Relaxed point defects in HgTiO3 (R-3)

Each is one defect in a periodic cell, named by the atoms that it adds and removes. Nearby atoms may have rearranged, and its site needn't be the most stable one. Unless it was free, the lattice is the bulk crystal's, which may come from another functional.

One O vacancy (Hg12O35Ti12, charge +2), loosely relaxed in r2SCAN:
59
Lattice="-2.6502 -7.6505 5.0821 -7.9506 1.5301 5.0821 -7.9506 -1.5301 -5.0821" pbc="T T T"
O -9.677 -1.271 -3.718
Ti -8.156 -1.638 -2.8
O -11.672 -1.335 -1.48
O -9.004 -5.838 -1.364
O -8.355 -2.957 -1.392
Hg -10.556 -3.074 -0.538
Hg -5.367 -3.074 -0.434
Hg -2.692 -1.618 0.489
Hg -10.535 -6.192 0.571
Hg -13.232 -1.495 0.556
Hg -7.97 -1.504 0.587
O -4.799 -1.616 1.346
O -12.22 0.381 1.307
O -12.621 -6.203 1.436
O -7.318 -6.051 1.377
O -9.636 -4.322 1.442
O -12.191 -3.299 1.429
O -15.366 -1.64 1.392
O -10.078 -1.579 1.426
O -6.969 0.296 1.409
O -14.919 -4.362 1.514
O -4.322 -4.345 1.527
O -6.894 -3.264 1.464
O -9.449 -8.076 1.955
Ti -13.204 -4.619 2.298
Ti -10.609 0.01 2.298
Ti -5.301 -0.014 2.321
Ti -2.657 -4.578 2.384
Ti -8.003 -4.472 2.382
Ti -7.763 -7.421 2.509
Ti -15.842 -3.092 2.731
Ti -10.659 -3.025 2.734
Ti -13.281 -7.651 2.755
Ti -5.29 -3.069 2.8
O -11.613 -8.029 3.64
O -6.347 -7.945 3.605
O -13.78 -6.076 3.647
O -8.496 -6.033 3.604
O -11.652 -4.379 3.615
O -14.168 -3.288 3.615
O -8.966 -3.257 3.607
O -11.288 -1.461 3.602
O -5.848 -1.464 3.627
O -9.084 0.253 3.623
O -3.166 -6.067 3.749
O -6.408 -4.304 3.684
O -3.63 -3.309 3.657
Hg -15.903 -6.132 4.341
Hg -10.574 -6.176 4.477
Hg -5.325 -6.113 4.504
Hg -7.929 -1.496 4.539
Hg -13.152 -4.595 5.548
Hg -7.997 -4.6 5.628
O -12.151 -6.359 6.519
O -6.88 -6.35 6.542
O -10.04 -4.63 6.575
O -9.524 -1.767 6.6
Ti -10.625 -6.11 7.832
O -8.953 -6.453 8.716

One O vacancy (Hg12O35Ti12), loosely relaxed in r2SCAN:
59
Lattice="-2.6502 -7.6505 5.0821 -7.9506 1.5301 5.0821 -7.9506 -1.5301 -5.0821" pbc="T T T"
O -9.716 -1.337 -3.765
Ti -8.19 -1.636 -2.85
O -8.605 -3.039 -1.554
O -8.98 -5.874 -1.371
O -11.682 -1.248 -1.383
Hg -5.626 -2.39 -0.952
Hg -10.618 -3.064 -0.525
Hg -2.786 -1.744 0.417
Hg -7.82 -1.573 0.442
Hg -10.531 -6.19 0.615
Hg -13.265 -1.498 0.624
O -12.195 0.35 1.308
O -12.643 -6.195 1.44
O -7.312 -6.102 1.442
O -14.892 -4.343 1.434
O -12.152 -3.302 1.425
O -15.364 -1.645 1.381
O -9.918 -1.575 1.391
O -9.599 -4.343 1.469
O -6.925 0.297 1.495
O -4.307 -4.332 1.597
O -6.879 -3.306 1.614
O -4.661 -1.589 1.603
O -9.485 -8.043 1.765
Ti -10.526 0.015 2.225
Ti -13.231 -4.6 2.297
Ti -2.65 -4.582 2.425
Ti -7.979 -4.51 2.439
Ti -5.289 -0.027 2.407
Ti -7.799 -7.487 2.554
Ti -13.301 -7.636 2.743
Ti -15.843 -3.119 2.735
Ti -10.634 -3.038 2.735
Ti -5.298 -3.077 2.821
O -11.601 -8.001 3.542
O -11.239 -1.462 3.527
O -6.268 -7.93 3.559
O -13.781 -6.061 3.64
O -11.641 -4.378 3.613
O -14.208 -3.334 3.591
O -9.058 0.243 3.58
O -8.539 -6.137 3.651
O -3.63 -3.369 3.739
O -8.981 -3.323 3.665
O -5.87 -1.489 3.727
O -3.134 -6.086 3.763
O -6.407 -4.359 3.779
Hg -15.876 -6.14 4.433
Hg -10.619 -6.188 4.546
Hg -5.287 -6.141 4.506
Hg -7.959 -1.516 4.533
Hg -13.189 -4.378 5.487
Hg -7.995 -4.624 5.651
O -12.142 -6.296 6.47
O -9.53 -1.838 6.55
O -6.885 -6.363 6.576
O -10.017 -4.637 6.594
Ti -10.578 -6.115 7.841
O -8.969 -6.442 8.807

One O vacancy (Hg12O35Ti12, charge +1, atomic moments summing to 0.8 μB), loosely relaxed in r2SCAN:
59
Lattice="-2.6502 -7.6505 5.0821 -7.9506 1.5301 5.0821 -7.9506 -1.5301 -5.0821" pbc="T T T"
O -9.706 -1.299 -3.749
Ti -8.184 -1.637 -2.836
O -8.5 -3 -1.48
O -8.985 -5.855 -1.38
O -11.686 -1.277 -1.429
Hg -5.521 -2.662 -0.762
Hg -10.597 -3.059 -0.531
Hg -2.735 -1.695 0.455
Hg -7.864 -1.556 0.482
Hg -10.531 -6.189 0.569
Hg -13.257 -1.499 0.582
O -12.211 0.353 1.314
O -12.622 -6.199 1.437
O -7.314 -6.093 1.405
O -9.611 -4.342 1.447
O -12.159 -3.298 1.42
O -15.359 -1.639 1.39
O -9.968 -1.572 1.414
O -14.891 -4.353 1.468
O -4.294 -4.295 1.519
O -6.879 -3.298 1.528
O -4.734 -1.578 1.475
O -6.961 0.298 1.452
O -9.468 -8.07 1.872
Ti -10.562 0.011 2.249
Ti -13.204 -4.61 2.291
Ti -2.656 -4.568 2.383
Ti -7.988 -4.501 2.4
Ti -5.3 -0.012 2.36
Ti -7.785 -7.464 2.53
Ti -13.293 -7.637 2.746
Ti -15.829 -3.111 2.731
Ti -10.637 -3.033 2.731
Ti -5.29 -3.065 2.78
O -11.609 -8.021 3.593
O -6.328 -7.962 3.601
O -13.773 -6.061 3.642
O -8.509 -6.086 3.625
O -11.634 -4.385 3.602
O -14.176 -3.3 3.604
O -8.966 -3.298 3.632
O -11.269 -1.472 3.561
O -9.078 0.254 3.597
O -3.159 -6.06 3.745
O -6.391 -4.334 3.71
O -3.625 -3.328 3.673
O -5.859 -1.474 3.675
Hg -15.883 -6.141 4.378
Hg -10.595 -6.182 4.512
Hg -5.32 -6.135 4.498
Hg -7.938 -1.502 4.52
Hg -13.164 -4.441 5.507
Hg -7.997 -4.599 5.625
O -12.169 -6.301 6.496
O -6.891 -6.337 6.564
O -10.034 -4.631 6.575
O -9.505 -1.805 6.554
Ti -10.613 -6.103 7.828
O -8.976 -6.437 8.762
